Relaxed surfaces of Ge2Sc3Te (Pmmn)

Miller indices refer to the conventional cell with roughly a = 4.0 Å, b = 3.9 Å, c = 16.3 Å. A slab's termination, or an adsorbate's site, needn't be the most stable one. Unless it was free, the lattice is the bulk crystal's, which may come from another functional.

A (001) slab (4 Ge, 6 Sc and 2 Te atoms), relaxed in r2SCAN+rVV10:
12
Lattice="3.8656 0 0 0 3.9816 0 0 0 28.5843" pbc="T T F"
Te 0.966 2.986 7.378
Sc 2.899 0.995 8.226
Sc 0.966 2.986 10.402
Ge 2.899 0.995 10.869
Ge 0.966 0.995 12.696
Sc 2.899 2.986 13.141
Sc 0.966 0.995 15.443
Ge 2.899 2.986 15.888
Ge 0.966 2.986 17.715
Sc 2.899 0.995 18.182
Sc 0.966 2.986 20.359
Te 2.899 0.995 21.206

A (111) slab (16 Ge, 24 Sc and 8 Te atoms), relaxed in r2SCAN+rVV10:
48
Lattice="5.5494 0 0 2.6927 16.588 0 0 0 24.6875" pbc="T T F"
Ge 1.315 4.155 7.501
Te 3.981 7.523 7.65
Sc 4.036 4.62 7.772
Ge 5.434 15.598 7.945
Sc 1.193 6.782 8.026
Te 6.799 10.48 8.072
Sc 2.619 16.114 8.236
Ge 5.381 2.268 8.341
Sc 2.578 1.74 8.569
Sc 4.02 10.992 8.617
Ge 4.004 13.676 8.75
Sc 6.768 13.269 8.989
Sc 1.281 4.288 10.325
Ge 4.063 3.875 10.357
Sc 4.086 6.542 10.569
Te 1.313 7.222 10.814
Ge 2.653 15.241 10.785
Sc 5.434 15.701 10.768
Sc 6.906 10.529 11.121
Sc 5.495 1.371 11.158
Te 4.123 9.81 11.168
Ge 2.715 1.833 11.292
Sc 4.078 12.775 11.598
Ge 6.849 13.161 11.714
Ge 1.394 3.427 12.974
Sc 4.164 3.813 13.089
Ge 5.527 14.755 13.396
Te 4.119 6.778 13.519
Sc 2.748 15.217 13.529
Sc 1.336 6.059 13.566
Sc 2.808 0.887 13.92
Ge 5.589 1.347 13.903
Te 6.929 9.366 13.873
Sc 4.157 10.046 14.118
Ge 4.179 12.714 14.331
Sc 6.962 12.3 14.363
Sc 1.474 3.319 15.698
Ge 4.238 2.912 15.938
Sc 4.222 5.596 16.07
Sc 5.664 14.848 16.119
Ge 2.862 14.32 16.346
Sc 5.624 0.474 16.452
Te 1.444 6.108 16.615
Ge 2.808 0.99 16.742
Sc 7.049 9.807 16.662
Sc 4.206 11.968 16.915
Te 4.261 9.065 17.037
Ge 6.927 12.433 17.186

A (113) slab (20 Ge, 30 Sc and 10 Te atoms), relaxed in r2SCAN+rVV10:
60
Lattice="5.5494 0 0 2.5288 18.3494 0 0 0 28.521" pbc="T T F"
Te 6.646 14.126 7.057
Sc 3.864 14.492 7.769
Ge 2.744 0.588 8.608
Ge 3.838 16.897 8.811
Sc 6.597 16.41 8.852
Sc 5.469 0.977 9.026
Te 3.956 12.376 9.603
Ge 1.301 5.52 9.814
Sc 6.733 13.17 9.949
Sc 2.568 2.913 10.102
Ge 5.376 3.476 10.05
Sc 4.019 5.855 10.186
Te 3.966 8.594 10.918
Sc 1.18 7.868 11.1
Sc 3.929 15.029 11.119
Ge 2.502 17.674 11.154
Sc 5.267 18.085 11.332
Ge 6.696 15.414 11.388
Te 6.79 11.01 12.058
Sc 5.492 1.739 12.426
Ge 4.055 4.357 12.423
Sc 4.021 11.643 12.421
Sc 1.263 4.743 12.547
Ge 2.706 2.132 12.711
Sc 4.079 6.796 13.499
Sc 6.785 13.631 13.52
Ge 5.337 16.3 13.484
Ge 4.024 13.995 13.712
Sc 2.577 16.719 13.691
Te 1.307 7.363 13.883
Te 4.079 9.728 14.638
Sc 2.808 0.373 14.83
Ge 1.362 3.097 14.809
Ge 5.598 0.792 15.037
Sc 4.15 3.461 15.001
Sc 6.856 10.296 15.022
Ge 2.68 14.959 15.81
Sc 4.123 12.349 15.974
Sc 1.365 5.448 16.1
Ge 6.88 12.735 16.098
Sc 5.443 15.353 16.095
Te 4.145 6.082 16.463
Ge 4.239 1.678 17.133
Sc 2.647 17.356 17.189
Sc 1.456 2.063 17.402
Sc 4.205 9.224 17.421
Ge 5.412 17.767 17.367
Te 1.42 8.497 17.603
Sc 6.916 11.237 18.335
Sc 2.817 14.179 18.419
Ge 5.559 13.615 18.471
Sc 4.201 3.922 18.572
Ge 4.085 11.572 18.707
Te 1.429 4.715 18.918
Sc 5.466 16.114 19.495
Ge 1.548 0.194 19.71
Sc 4.338 0.681 19.669
Ge 2.642 16.503 19.913
Sc 1.521 2.6 20.752
Te 4.289 2.966 21.464

A (113) slab (32 Ge, 48 Sc and 16 Te atoms), relaxed in r2SCAN+rVV10:
96
Lattice="5.5494 0 0 2.5288 18.3494 0 0 0 35.9369" pbc="T T F"
Te 6.638 14.069 7.142
Sc 3.856 14.44 7.844
Ge 2.729 0.509 8.632
Sc 6.582 16.35 8.946
Ge 3.822 16.831 8.899
Sc 5.451 0.898 9.057
Ge 1.295 5.448 9.678
Te 3.962 12.382 9.727
Ge 5.364 3.42 10.014
Sc 2.561 2.86 10.059
Sc 4.013 5.806 10.053
Sc 6.74 13.174 10.053
Te 3.962 8.582 10.757
Sc 1.173 7.826 10.895
Sc 3.918 15.023 11.24
Ge 2.484 17.639 11.23
Sc 5.25 18.06 11.382
Ge 6.683 15.4 11.505
Te 6.78 11.066 12.132
Ge 4.051 4.348 12.321
Sc 5.493 1.724 12.431
Sc 1.262 4.746 12.433
Sc 4.008 11.728 12.56
Ge 2.705 2.115 12.684
Sc 4.08 6.835 13.286
Ge 5.332 16.338 13.59
Te 1.307 7.429 13.675
Sc 6.782 13.671 13.672
Sc 2.569 16.742 13.808
Ge 4.013 14.061 13.877
Ge 1.371 3.123 14.726
Te 4.088 9.776 14.714
Sc 2.803 0.423 14.894
Sc 4.155 3.482 14.909
Sc 6.863 10.417 15.021
Ge 5.582 0.835 15.086
Sc 1.368 5.522 15.888
Ge 2.656 15.038 15.991
Sc 4.091 12.398 16.117
Te 4.146 6.149 16.152
Sc 5.43 15.45 16.212
Ge 6.863 12.764 16.32
Ge 4.235 1.829 17.175
Te 1.383 8.498 17.24
Sc 2.642 17.496 17.3
Sc 1.457 2.201 17.359
Ge 5.414 17.893 17.521
Sc 4.157 9.09 17.568
Sc 4.249 4.229 18.369
Ge 5.521 13.776 18.416
Sc 6.949 11.118 18.578
Sc 2.744 14.172 18.637
Te 1.473 4.821 18.697
Ge 4.171 11.49 18.762
Ge 1.543 0.555 19.617
Sc 5.505 16.218 19.725
Sc 4.315 0.921 19.82
Te 4.26 7.17 19.785
Ge 2.73 16.631 19.945
Sc 1.488 7.796 20.049
Sc 1.543 2.902 20.916
Ge 2.825 12.484 20.851
Sc 4.251 9.836 21.028
Sc 5.603 12.896 21.042
Te 4.318 3.543 21.223
Ge 1.485 10.195 21.211
Sc 2.817 14.926 22.129
Ge 6.922 17.607 22.06
Te 1.55 5.89 22.262
Ge 5.603 15.33 22.347
Sc 4.153 17.998 22.265
Sc 4.327 6.484 22.651
Ge 5.701 11.204 23.252
Sc 4.398 1.591 23.377
Sc 1.595 8.573 23.504
Sc 2.913 11.595 23.506
Ge 4.355 8.971 23.615
Te 1.626 2.253 23.805
Ge 4.252 16.268 24.432
Sc 5.685 13.609 24.555
Ge 2.901 14.029 24.707
Sc 7.017 16.645 24.697
Sc 1.684 5.493 25.042
Te 4.444 4.737 25.18
Sc 1.666 0.145 25.884
Sc 4.393 7.513 25.884
Ge 3.042 9.899 25.923
Sc 5.845 10.459 25.878
Te 4.444 0.936 26.21
Ge 1.562 7.871 26.259
Sc 2.955 12.421 26.88
Ge 7.113 14.837 27.038
Sc 4.353 15.318 26.991
Ge 5.677 12.81 27.305
Sc 7.079 17.228 28.093
Te 4.296 17.599 28.795

A (112) slab (16 Ge, 24 Sc and 8 Te atoms), relaxed in r2SCAN+rVV10:
48
Lattice="5.5494 0 0 -0.1639 17.2696 0 0 0 24.5485" pbc="T T F"
Te 3.942 12.096 6.992
Sc 1.164 12.56 7.676
Ge 2.575 17.127 7.779
Sc 5.465 0.302 8.159
Ge 1.306 4.952 8.251
Ge 1.143 15.124 8.274
Sc 3.903 14.644 8.398
Sc 4.026 5.347 8.587
Ge 5.378 2.956 8.766
Sc 2.575 2.404 8.887
Te 3.975 8.184 8.919
Sc 1.189 7.448 9.241
Te 1.257 10.751 9.858
Sc 4.04 11.526 9.961
Ge 5.35 16.239 10.506
Sc 2.58 16.697 10.577
Sc 1.225 13.638 10.858
Ge 4.06 4.186 11.014
Ge 3.997 14.008 11.043
Sc 1.277 4.587 11.06
Sc 5.493 1.573 11.359
Ge 2.715 2.006 11.578
Sc 4.076 6.775 11.696
Te 1.305 7.367 12.081
Te 4.081 9.903 12.468
Sc 1.309 10.495 12.852
Ge 2.671 15.264 12.97
Sc -0.107 15.697 13.189
Ge 1.389 3.261 13.505
Sc 4.109 12.683 13.489
Ge 1.326 13.084 13.534
Sc 4.16 3.632 13.69
Sc 2.805 0.572 13.971
Ge 0.035 1.031 14.043
Sc 1.345 5.743 14.587
Te 4.129 6.519 14.691
Sc 4.197 9.822 15.307
Te 1.411 9.086 15.629
Sc 2.811 14.865 15.661
Ge 0.007 14.314 15.782
Sc 1.36 11.922 15.962
Sc 1.482 2.626 16.15
Ge 4.243 2.146 16.275
Ge 4.08 12.318 16.297
Sc -0.079 16.967 16.389
Ge 2.811 0.143 16.769
Sc 4.222 4.71 16.873
Te 1.443 5.174 17.556

A (110) slab (16 Ge, 24 Sc and 8 Te atoms), relaxed in r2SCAN+rVV10 with the first 24 atoms held:
48
Lattice="5.5494 0 0 0 16.3545 0 0 0 24.6072" pbc="T T F"
Sc 2.816 1.152 10.223
Ge 0.041 1.593 10.223
Ge 2.816 14.761 10.223
Sc 0.041 15.202 10.223
Ge 4.244 3.44 11.61
Sc 1.469 3.866 11.61
Sc 4.244 6.103 11.61
Te 1.469 6.842 11.61
Te 4.244 9.512 11.61
Sc 1.469 10.251 11.61
Sc 4.244 12.489 11.61
Ge 1.469 12.915 11.61
Sc 0.123 1.152 12.997
Ge 2.898 1.593 12.997
Ge 0.123 14.761 12.997
Sc 2.898 15.202 12.997
Ge 1.551 3.44 14.384
Sc 4.326 3.866 14.384
Sc 1.551 6.103 14.384
Te 4.326 6.842 14.384
Te 1.551 9.512 14.384
Sc 4.326 10.251 14.384
Sc 1.551 12.489 14.384
Ge 4.326 12.915 14.384
Ge 2.787 1.708 7.438
Ge 0.012 14.646 7.438
Sc 5.496 1.075 7.617
Sc 2.721 15.28 7.617
Te 4.15 6.724 8.527
Te 1.375 9.63 8.527
Ge 1.353 3.442 8.621
Ge 4.127 12.912 8.621
Sc 4.116 3.826 8.897
Sc 1.369 6.123 8.909
Sc 4.144 10.232 8.909
Sc 1.341 12.529 8.897
Sc 3.06 1.146 15.686
Sc 0.285 15.209 15.686
Ge 0.266 1.599 15.956
Ge 3.041 14.756 15.956
Sc 1.62 3.814 17.008
Sc 4.395 12.541 17.008
Sc 4.458 5.978 17.055
Sc 1.684 10.376 17.055
Ge 4.337 3.305 17.163
Ge 1.563 13.05 17.163
Te 1.669 6.664 17.481
Te 4.444 9.691 17.481
